Relaxed structures: amorphous Zr0.6Al0.4O1.54N0.17 on GaN

The learned potential PET-MAD made the insulator by melting and quenching. DFT then relaxed each cell, the stacks only partly.

A periodic stack with two interfaces, and hydrogen caps where the channel is cut (Al16Ga120H18N128O69Zr24), relaxed in r2SCAN:
375
Lattice="9.5674 5.5237 0 -9.5674 5.5237 0 0 0 44.1547" pbc="T T T"
Ga -1.613 2.818 0.025
Ga 9.489 5.515 0.004
Ga -1.656 8.267 0.013
Ga -4.811 2.778 0.058
Ga 0.022 5.533 0.082
Ga 3.18 5.527 0.095
Ga 6.376 5.518 0.065
N -0.018 1.849 0.615
N -3.205 1.861 0.628
N -4.775 4.623 0.593
N 4.779 4.564 0.62
N -6.377 7.359 0.637
N -0.021 7.392 0.62
N 1.554 10.134 0.588
N -1.593 4.631 0.684
N 1.609 4.604 0.693
N 7.94 4.588 0.686
N -3.212 7.34 0.675
N 3.152 7.386 0.662
Ga -3.188 1.846 2.6
Ga 0.001 1.843 2.578
Ga 3.193 1.843 2.581
Ga -4.777 4.614 2.575
Ga -1.599 4.61 2.609
Ga 1.596 4.599 2.621
Ga 4.784 4.586 2.587
Ga -3.195 7.361 2.595
Ga -0.002 7.375 2.585
Ga 3.178 7.371 2.607
Ga -1.596 10.123 2.615
Ga 1.588 10.127 2.567
N 0 0 3.237
N -4.784 2.762 3.237
N -1.595 2.762 3.237
N 1.595 2.762 3.237
N 4.784 2.762 3.237
N -6.378 5.524 3.237
N -3.189 5.524 3.237
N 0 5.524 3.237
N 3.189 5.524 3.237
N 6.378 5.524 3.237
N -1.595 8.286 3.237
N 1.595 8.286 3.237
Ga 0 0 5.194
Ga -4.784 2.762 5.194
Ga -1.595 2.762 5.194
Ga 1.595 2.762 5.194
Ga 4.784 2.762 5.194
Ga -6.378 5.524 5.194
Ga -3.189 5.524 5.194
Ga 0 5.524 5.194
Ga 3.189 5.524 5.194
Ga 6.378 5.524 5.194
Ga -1.595 8.286 5.194
Ga 1.595 8.286 5.194
N -3.189 1.841 5.834
N 0 1.841 5.834
N 3.189 1.841 5.834
N -7.973 4.603 5.834
N -4.784 4.603 5.834
N -1.595 4.603 5.834
N 1.595 4.603 5.834
N 4.784 4.603 5.834
N 7.973 4.603 5.834
N -3.189 7.365 5.834
N 0 7.365 5.834
N 3.189 7.365 5.834
Ga -3.189 1.841 7.792
Ga 0 1.841 7.792
Ga 3.189 1.841 7.792
Ga -7.973 4.603 7.792
Ga -4.784 4.603 7.792
Ga -1.595 4.603 7.792
Ga 1.595 4.603 7.792
Ga 4.784 4.603 7.792
Ga 7.973 4.603 7.792
Ga -3.189 7.365 7.792
Ga 0 7.365 7.792
Ga 3.189 7.365 7.792
N 0 0 8.432
N -4.784 2.762 8.432
N -1.595 2.762 8.432
N 1.595 2.762 8.432
N 4.784 2.762 8.432
N -6.378 5.524 8.432
N -3.189 5.524 8.432
N 0 5.524 8.432
N 3.189 5.524 8.432
N 6.378 5.524 8.432
N -1.595 8.286 8.432
N 1.595 8.286 8.432
Ga 0 0 10.389
Ga -4.784 2.762 10.389
Ga -1.595 2.762 10.389
Ga 1.595 2.762 10.389
Ga 4.784 2.762 10.389
Ga -6.378 5.524 10.389
Ga -3.189 5.524 10.389
Ga 0 5.524 10.389
Ga 3.189 5.524 10.389
Ga 6.378 5.524 10.389
Ga -1.595 8.286 10.389
Ga 1.595 8.286 10.389
N -3.189 1.841 11.029
N 0 1.841 11.029
N 3.189 1.841 11.029
N -7.973 4.603 11.029
N -4.784 4.603 11.029
N -1.595 4.603 11.029
N 1.595 4.603 11.029
N 4.784 4.603 11.029
N 7.973 4.603 11.029
N -3.189 7.365 11.029
N 0 7.365 11.029
N 3.189 7.365 11.029
H -3.189 1.841 12.049
H 0 1.841 12.049
H 3.189 1.841 12.049
H -7.973 4.603 12.049
H -1.595 4.603 12.049
H 4.784 4.603 12.049
H -3.189 7.365 12.049
H 0 7.365 12.049
H 3.189 7.365 12.049
H -3.189 1.841 16.009
H 0 1.841 16.009
H 3.189 1.841 16.009
H -7.973 4.603 16.009
H -1.595 4.603 16.009
H 4.784 4.603 16.009
H -3.189 7.365 16.009
H 0 7.365 16.009
H 3.189 7.365 16.009
N -3.189 1.841 17.029
N 0 1.841 17.029
N 3.189 1.841 17.029
N -7.973 4.603 17.029
N -4.784 4.603 17.029
N -1.595 4.603 17.029
N 1.595 4.603 17.029
N 4.784 4.603 17.029
N 7.973 4.603 17.029
N -3.189 7.365 17.029
N 0 7.365 17.029
N 3.189 7.365 17.029
Ga 0 0 17.669
Ga -4.784 2.762 17.669
Ga -1.595 2.762 17.669
Ga 1.595 2.762 17.669
Ga 4.784 2.762 17.669
Ga -6.378 5.524 17.669
Ga -3.189 5.524 17.669
Ga 0 5.524 17.669
Ga 3.189 5.524 17.669
Ga 6.378 5.524 17.669
Ga -1.595 8.286 17.669
Ga 1.595 8.286 17.669
N 0 0 19.626
N -4.784 2.762 19.626
N -1.595 2.762 19.626
N 1.595 2.762 19.626
N 4.784 2.762 19.626
N -6.378 5.524 19.626
N -3.189 5.524 19.626
N 0 5.524 19.626
N 3.189 5.524 19.626
N 6.378 5.524 19.626
N -1.595 8.286 19.626
N 1.595 8.286 19.626
Ga -3.189 1.841 20.266
Ga 0 1.841 20.266
Ga 3.189 1.841 20.266
Ga -7.973 4.603 20.266
Ga -4.784 4.603 20.266
Ga -1.595 4.603 20.266
Ga 1.595 4.603 20.266
Ga 4.784 4.603 20.266
Ga 7.973 4.603 20.266
Ga -3.189 7.365 20.266
Ga 0 7.365 20.266
Ga 3.189 7.365 20.266
N -3.189 1.841 22.223
N 0 1.841 22.223
N 3.189 1.841 22.223
N -7.973 4.603 22.223
N -4.784 4.603 22.223
N -1.595 4.603 22.223
N 1.595 4.603 22.223
N 4.784 4.603 22.223
N 7.973 4.603 22.223
N -3.189 7.365 22.223
N 0 7.365 22.223
N 3.189 7.365 22.223
Ga 0 0 22.863
Ga -4.784 2.762 22.863
Ga -1.595 2.762 22.863
Ga 1.595 2.762 22.863
Ga 4.784 2.762 22.863
Ga -6.378 5.524 22.863
Ga -3.189 5.524 22.863
Ga 0 5.524 22.863
Ga 3.189 5.524 22.863
Ga 6.378 5.524 22.863
Ga -1.595 8.286 22.863
Ga 1.595 8.286 22.863
N 0 0 24.82
N -4.784 2.762 24.82
N -1.595 2.762 24.82
N 1.595 2.762 24.82
N 4.784 2.762 24.82
N -6.378 5.524 24.82
N -3.189 5.524 24.82
N 0 5.524 24.82
N 3.189 5.524 24.82
N 6.378 5.524 24.82
N -1.595 8.286 24.82
N 1.595 8.286 24.82
Ga 1.587 4.601 25.442
Ga -3.191 7.362 25.448
Ga -3.193 1.849 25.464
Ga 0.014 1.824 25.505
Ga -4.787 4.597 25.457
Ga -1.589 4.612 25.461
Ga 4.79 4.599 25.468
Ga 7.975 4.609 25.462
Ga -6.376 7.365 25.472
Ga 0.006 7.371 25.504
Ga 3.192 7.38 25.465
Ga 1.597 10.124 25.479
N -3.166 1.869 27.41
N 3.21 1.853 27.416
N -7.942 4.59 27.396
N -4.771 4.583 27.384
N -1.561 4.632 27.409
N 1.583 4.605 27.369
N 4.803 4.599 27.439
N 7.952 4.609 27.402
N -3.189 7.343 27.381
N 3.22 7.38 27.396
N 0.055 1.788 27.492
N -0.002 7.392 27.506
Ga 3.178 5.524 27.945
Ga -1.531 2.782 27.996
Ga -6.354 5.519 28.041
Ga -3.193 5.494 28.013
Ga 6.387 5.557 28.023
Ga -1.653 8.31 28.001
Ga -4.765 2.775 28.102
Ga 1.633 2.79 28.07
Ga 0.031 5.512 28.09
Ga -4.756 8.271 28.061
Ga 1.658 8.312 28.148
Ga 0.02 10.938 28.179
O -1.515 2.953 29.81
O -3.416 5.519 29.843
O 3.087 5.689 29.762
O 1.982 3.132 29.88
N -6.348 5.475 29.927
O 6.581 5.753 29.893
O -4.613 8.064 29.9
O -1.952 8.21 29.937
O 0.247 5.632 29.956
N 0.015 10.279 29.952
N 1.83 8.225 30.066
N 4.844 8.244 30.066
Al 3.369 7.248 30.627
Al -7.862 4.674 30.746
Zr -0.059 7.532 30.731
Zr -2.852 2.065 30.842
Al -3.238 7.065 30.769
Zr 3.288 1.961 31.049
Zr -4.937 4.649 31.113
Zr 7.892 4.674 31.151
Zr 1.934 4.836 31.263
O -7.974 6.379 31.688
O -1.776 6.524 31.784
O -1.279 1.053 31.886
O -4.617 6.519 31.91
O 3.574 6.111 32.079
Al 0.246 1.808 32.195
O 2.798 9.412 32.169
O 2.834 3.424 32.338
O 0.042 3.68 32.286
O -2.836 3.973 32.264
O 1.082 6.653 32.272
Al -1.332 5.004 32.478
N -0.374 9.052 32.532
N 6.341 4.206 32.729
O 5.842 7.103 32.819
Al 4.981 5.534 33.083
Zr 1.439 8.356 33.341
Al -3.155 2.944 33.675
O 0.461 1.794 33.983
O -0.45 5.301 34.084
Zr -1.947 9.046 34.093
Al 0.165 3.601 34.196
O -1.638 3.15 34.558
O -5.867 5.587 34.732
O 4.545 5.436 34.838
O 7.573 5.546 34.947
O -2.333 7.079 34.943
O -4.099 3.462 35.02
O 2.573 8.527 35.001
O 1.714 3.594 35.117
O 0.028 8.103 35.143
Al -0.5 0.859 35.192
Zr 2.542 1.47 35.292
O -8.674 5.263 35.304
Al -5.662 4.058 35.531
Al -0.556 6.41 35.465
O -5.335 7.919 36.074
Zr 5.854 5.463 36.293
Zr -2.438 3.637 36.438
O -2.725 9.162 36.391
O -0.687 2.005 36.539
O 1.057 6.037 36.516
Zr -3.57 7.154 36.548
Zr 1.134 9.207 36.556
Zr 2.368 4.619 36.688
O -1.396 5.45 36.75
O -4.049 5.1 37.081
O 6.053 7.469 37.068
O -6.482 3.997 37.178
O -7.448 6.733 37.207
O 4.193 4.883 37.657
O -0.135 10.586 37.697
O 1.109 3.75 38.011
Zr 0.449 1.507 38.163
O 0.218 8.14 38.186
O -1.761 3.539 38.389
O 6.547 5.355 38.36
O -2.723 7.559 38.414
Zr -1.701 9.316 38.469
Zr -0.365 5.112 38.571
Zr -5.255 4.707 38.739
Zr -3.033 1.891 39.036
Al 4.898 4.663 39.337
O -4.143 3.443 39.657
O -1.221 1.313 39.771
O 1.264 6.16 39.809
N -4.873 6.401 39.854
O 1.444 1.325 40.027
O 2.679 9.218 39.965
O 4.927 6.309 40.066
Zr 0.938 8.149 40.102
O 3.448 3.795 40.177
O -1.513 5.957 40.153
O 6.326 3.794 40.252
O -0.705 9.342 40.317
O -0.04 3.881 40.407
Zr -3.148 7.155 40.753
Zr -6.308 7.274 41.021
Zr 1.823 4.657 41.169
Zr -0.067 1.88 41.369
Al 7.611 4.476 41.548
Al -1.261 4.807 41.566
Al -6.388 3.699 41.673
Al 4.768 6.433 41.772
O 1.682 8.383 42.208
N 1.69 2.787 42.258
O -1.495 3.112 42.339
O -6.398 5.359 42.277
O -2.745 5.617 42.288
O 6.262 5.609 42.343
O 8.958 5.623 42.341
O -4.742 7.767 42.275
O 4.502 8.143 42.317
O 0.196 5.469 42.415
O 3.287 5.629 42.372
O -1.997 8.444 42.386
Ga 1.612 2.778 44.139
Ga -6.398 5.541 44.142
Ga -3.157 5.548 44.095
Ga -4.766 8.227 44.078
Ga 1.55 8.281 44.086

A periodic stack with two interfaces, and hydrogen caps where the channel is cut (Al16Ga120H18N128O69Zr24), relaxed in r2SCAN:
375
Lattice="9.5674 5.5237 0 -9.5674 5.5237 0 0 0 44.3668" pbc="T T T"
Ga -4.754 2.764 0.041
Ga -1.619 2.847 0.001
Ga 1.596 2.802 0.018
Ga 1.55 8.281 0.028
Ga 4.759 2.749 0.11
Ga -3.231 5.559 0.11
N -0.029 1.862 0.572
N 1.596 4.648 0.62
N 4.789 4.626 0.633
N 7.956 4.597 0.616
N -6.412 7.334 0.628
N 3.189 7.356 0.583
N -3.164 1.866 0.655
N -4.806 4.598 0.662
N -1.607 4.645 0.677
N -3.195 7.397 0.69
N -0.036 7.383 0.652
N 1.551 10.118 0.653
Ga -3.182 1.843 2.6
Ga -0.007 1.841 2.566
Ga -4.791 4.603 2.606
Ga -1.591 4.607 2.61
Ga 1.596 4.616 2.579
Ga 4.785 4.615 2.587
Ga -6.385 7.355 2.593
Ga -3.181 7.375 2.621
Ga -0.009 7.368 2.591
Ga 3.187 7.359 2.573
Ga -1.596 10.123 2.571
Ga 1.586 10.127 2.591
N 0 0 3.237
N -4.784 2.762 3.237
N -1.595 2.762 3.237
N 1.595 2.762 3.237
N 4.784 2.762 3.237
N -6.378 5.524 3.237
N -3.189 5.524 3.237
N 0 5.524 3.237
N 3.189 5.524 3.237
N 6.378 5.524 3.237
N -1.595 8.286 3.237
N 1.595 8.286 3.237
Ga 0 0 5.194
Ga -4.784 2.762 5.194
Ga -1.595 2.762 5.194
Ga 1.595 2.762 5.194
Ga 4.784 2.762 5.194
Ga -6.378 5.524 5.194
Ga -3.189 5.524 5.194
Ga 0 5.524 5.194
Ga 3.189 5.524 5.194
Ga 6.378 5.524 5.194
Ga -1.595 8.286 5.194
Ga 1.595 8.286 5.194
N -3.189 1.841 5.835
N 0 1.841 5.835
N 3.189 1.841 5.835
N -7.973 4.603 5.835
N -4.784 4.603 5.835
N -1.595 4.603 5.835
N 1.595 4.603 5.835
N 4.784 4.603 5.835
N 7.973 4.603 5.835
N -3.189 7.365 5.835
N 0 7.365 5.835
N 3.189 7.365 5.835
Ga -3.189 1.841 7.792
Ga 0 1.841 7.792
Ga 3.189 1.841 7.792
Ga -7.973 4.603 7.792
Ga -4.784 4.603 7.792
Ga -1.595 4.603 7.792
Ga 1.595 4.603 7.792
Ga 4.784 4.603 7.792
Ga 7.973 4.603 7.792
Ga -3.189 7.365 7.792
Ga 0 7.365 7.792
Ga 3.189 7.365 7.792
N 0 0 8.432
N -4.784 2.762 8.432
N -1.595 2.762 8.432
N 1.595 2.762 8.432
N 4.784 2.762 8.432
N -6.378 5.524 8.432
N -3.189 5.524 8.432
N 0 5.524 8.432
N 3.189 5.524 8.432
N 6.378 5.524 8.432
N -1.595 8.286 8.432
N 1.595 8.286 8.432
Ga 0 0 10.389
Ga -4.784 2.762 10.389
Ga -1.595 2.762 10.389
Ga 1.595 2.762 10.389
Ga 4.784 2.762 10.389
Ga -6.378 5.524 10.389
Ga -3.189 5.524 10.389
Ga 0 5.524 10.389
Ga 3.189 5.524 10.389
Ga 6.378 5.524 10.389
Ga -1.595 8.286 10.389
Ga 1.595 8.286 10.389
N -3.189 1.841 11.029
N 0 1.841 11.029
N 3.189 1.841 11.029
N -7.973 4.603 11.029
N -4.784 4.603 11.029
N -1.595 4.603 11.029
N 1.595 4.603 11.029
N 4.784 4.603 11.029
N 7.973 4.603 11.029
N -3.189 7.365 11.029
N 0 7.365 11.029
N 3.189 7.365 11.029
H -3.189 1.841 12.049
H 0 1.841 12.049
H 3.189 1.841 12.049
H -7.973 4.603 12.049
H -1.595 4.603 12.049
H 4.784 4.603 12.049
H -3.189 7.365 12.049
H 0 7.365 12.049
H 3.189 7.365 12.049
H -3.189 1.841 16.009
H 0 1.841 16.009
H 3.189 1.841 16.009
H -7.973 4.603 16.009
H -1.595 4.603 16.009
H 4.784 4.603 16.009
H -3.189 7.365 16.009
H 0 7.365 16.009
H 3.189 7.365 16.009
N -3.189 1.841 17.029
N 0 1.841 17.029
N 3.189 1.841 17.029
N -7.973 4.603 17.029
N -4.784 4.603 17.029
N -1.595 4.603 17.029
N 1.595 4.603 17.029
N 4.784 4.603 17.029
N 7.973 4.603 17.029
N -3.189 7.365 17.029
N 0 7.365 17.029
N 3.189 7.365 17.029
Ga 0 0 17.669
Ga -4.784 2.762 17.669
Ga -1.595 2.762 17.669
Ga 1.595 2.762 17.669
Ga 4.784 2.762 17.669
Ga -6.378 5.524 17.669
Ga -3.189 5.524 17.669
Ga 0 5.524 17.669
Ga 3.189 5.524 17.669
Ga 6.378 5.524 17.669
Ga -1.595 8.286 17.669
Ga 1.595 8.286 17.669
N 0 0 19.626
N -4.784 2.762 19.626
N -1.595 2.762 19.626
N 1.595 2.762 19.626
N 4.784 2.762 19.626
N -6.378 5.524 19.626
N -3.189 5.524 19.626
N 0 5.524 19.626
N 3.189 5.524 19.626
N 6.378 5.524 19.626
N -1.595 8.286 19.626
N 1.595 8.286 19.626
Ga -3.189 1.841 20.266
Ga 0 1.841 20.266
Ga 3.189 1.841 20.266
Ga -7.973 4.603 20.266
Ga -4.784 4.603 20.266
Ga -1.595 4.603 20.266
Ga 1.595 4.603 20.266
Ga 4.784 4.603 20.266
Ga 7.973 4.603 20.266
Ga -3.189 7.365 20.266
Ga 0 7.365 20.266
Ga 3.189 7.365 20.266
N -3.189 1.841 22.223
N 0 1.841 22.223
N 3.189 1.841 22.223
N -7.973 4.603 22.223
N -4.784 4.603 22.223
N -1.595 4.603 22.223
N 1.595 4.603 22.223
N 4.784 4.603 22.223
N 7.973 4.603 22.223
N -3.189 7.365 22.223
N 0 7.365 22.223
N 3.189 7.365 22.223
Ga 0 0 22.863
Ga -4.784 2.762 22.863
Ga -1.595 2.762 22.863
Ga 1.595 2.762 22.863
Ga 4.784 2.762 22.863
Ga -6.378 5.524 22.863
Ga -3.189 5.524 22.863
Ga 0 5.524 22.863
Ga 3.189 5.524 22.863
Ga 6.378 5.524 22.863
Ga -1.595 8.286 22.863
Ga 1.595 8.286 22.863
N 0 0 24.82
N -4.784 2.762 24.82
N -1.595 2.762 24.82
N 1.595 2.762 24.82
N 4.784 2.762 24.82
N -6.378 5.524 24.82
N -3.189 5.524 24.82
N 0 5.524 24.82
N 3.189 5.524 24.82
N 6.378 5.524 24.82
N -1.595 8.286 24.82
N 1.595 8.286 24.82
Ga -3.188 7.354 25.437
Ga -3.187 1.841 25.501
Ga -0.004 1.847 25.472
Ga -7.961 4.609 25.497
Ga -4.793 4.603 25.5
Ga -1.592 4.597 25.477
Ga 1.597 4.603 25.453
Ga 4.789 4.602 25.452
Ga 7.971 4.615 25.455
Ga -6.381 7.344 25.5
Ga 0.009 7.365 25.454
Ga 3.193 7.373 25.468
N 0.012 1.854 27.412
N -4.789 4.593 27.44
N -1.562 4.58 27.427
N 1.617 4.607 27.392
N 4.796 4.583 27.387
N 7.973 4.618 27.399
N -3.167 7.328 27.362
N 0.016 7.366 27.409
N 3.2 7.375 27.413
N -7.948 4.604 27.452
N -6.379 7.311 27.482
N 6.397 7.343 27.475
Ga -1.602 8.289 27.927
Ga 1.613 2.77 28.03
Ga -9.554 5.519 28.043
Ga -3.179 5.503 28.048
Ga 0.018 5.516 28.032
Ga 3.217 5.527 27.985
Ga -4.765 8.252 27.988
Ga 1.606 8.288 28.044
Ga -1.568 2.749 28.116
Ga -4.768 2.76 28.128
Ga 6.379 5.486 28.091
Ga -6.352 5.479 28.27
O -0.01 0.21 29.842
O -3.087 5.238 29.84
O 3.27 5.543 29.846
O -4.523 8.133 29.779
O -1.584 8.389 29.782
O 1.491 2.984 29.884
O 0.238 5.693 29.876
O -1.543 2.719 30.019
O 6.161 5.258 29.964
N 4.735 8.192 30.041
O 1.61 8.316 29.953
O -6.322 5.165 30.114
Al 3.133 9.023 30.69
Zr 0.2 1.72 30.992
Zr -3.067 3.745 31.029
Zr 1.711 4.801 31.01
Zr -0.091 7.603 30.979
Zr -3.222 8.722 31.01
Zr 4.848 6.356 31.054
O -2.295 7.119 31.996
O 1.004 6.336 32.2
O 4.517 2.747 32.306
O 0.798 3.553 32.312
O -7.904 6.269 32.279
O 3.483 5.388 32.432
O 5.947 7.497 32.408
O 3.166 8.36 32.361
O -0.236 8.794 32.467
O -1.877 4.221 32.641
O 6.147 4.804 32.584
O -0.95 1.439 32.677
O -4.356 4.851 32.659
Zr -5.841 6.48 32.721
Al 4.559 4.241 33.279
Al 7.253 6.053 33.391
Al -0.383 3.981 33.56
Zr -2.605 6.007 33.622
Zr 2.216 7.102 33.683
Zr 0.661 0.957 34.107
Zr -4.374 3.091 34.135
Al -0.706 8.842 34.164
O 8.551 5.06 34.302
N 2.719 1.689 34.389
O -0.781 5.505 34.434
O -4.4 6.676 34.453
O -2.164 7.935 34.718
O 0.258 2.855 34.81
O 1.795 5.37 34.789
O 6.41 6.707 34.798
O 3.934 7.122 34.894
N 0.805 8.021 34.987
N 4.447 4.04 35.089
O -5.886 4.246 35.091
O -2.975 3.841 35.322
Zr 2.323 3.465 35.459
Al -3.721 8.299 35.593
O -8.209 5.463 35.724
Zr -5.935 6.083 35.935
Zr 5.222 5.89 36.145
Zr 0.333 6.041 36.153
Zr 1.626 9.183 36.537
O 6.495 4.199 36.641
O -4.13 7.04 36.875
Al -2.248 3.552 36.97
O 1.223 4.4 37.025
O 2.584 2.197 37.081
O -1.427 5.291 37.123
O -3.202 1.859 37.464
O -6.365 4.812 37.696
O 3.956 6.544 37.719
N 1.275 7.26 37.681
O -0.031 9.512 37.657
Al -1.788 9.554 37.795
O -0.9 2.637 38.035
O -3.552 4.266 38.07
Zr -2.92 6.181 38.254
Zr 1.195 2.99 38.494
O -1.727 7.866 38.458
Zr 4.711 8.291 38.671
Al 2.448 6.347 38.784
Al -2.053 1.532 38.94
Al 0.065 7.948 38.899
O 7.537 5.256 39.012
Al -6.228 5.805 39.229
O 2.374 4.661 39.432
O -4.678 6.727 39.605
N 1.846 1.252 39.716
O -3.457 2.193 40.022
O 3.253 7.442 39.995
O -5.622 4.333 40.053
O 0.706 6.588 40.199
O 0.293 3.429 40.382
O -2.234 5.875 40.358
O -0.168 8.911 40.419
O -1.293 1.281 40.677
O 6.062 3.727 40.669
Zr 7.942 4.726 41.051
Zr -3.597 7.255 41.207
Zr 0.696 1.572 41.304
Zr 1.451 4.817 41.277
Al 0.004 7.489 41.649
Zr 3.248 8.852 41.592
Al -3.064 1.933 41.736
Al -1.794 4.94 41.839
Al 4.999 4.5 41.936
O 3.353 5.176 42.37
N -0.182 5.665 42.441
N 6.361 5.686 42.417
O -1.565 8.241 42.42
O 1.552 2.969 42.549
O -1.972 3.206 42.481
O 9.478 5.491 42.47
O 1.503 8.065 42.529
O 4.912 8.158 42.521
O 4.856 2.829 42.637
O -6.524 5.074 42.56
O -3.206 5.734 42.645
Ga -6.417 5.479 44.331
Ga 3.206 5.506 44.291
Ga -0.027 5.559 44.327
Ga 6.403 5.563 44.322
Ga -1.624 8.284 44.318
Ga -0.024 11.027 44.323
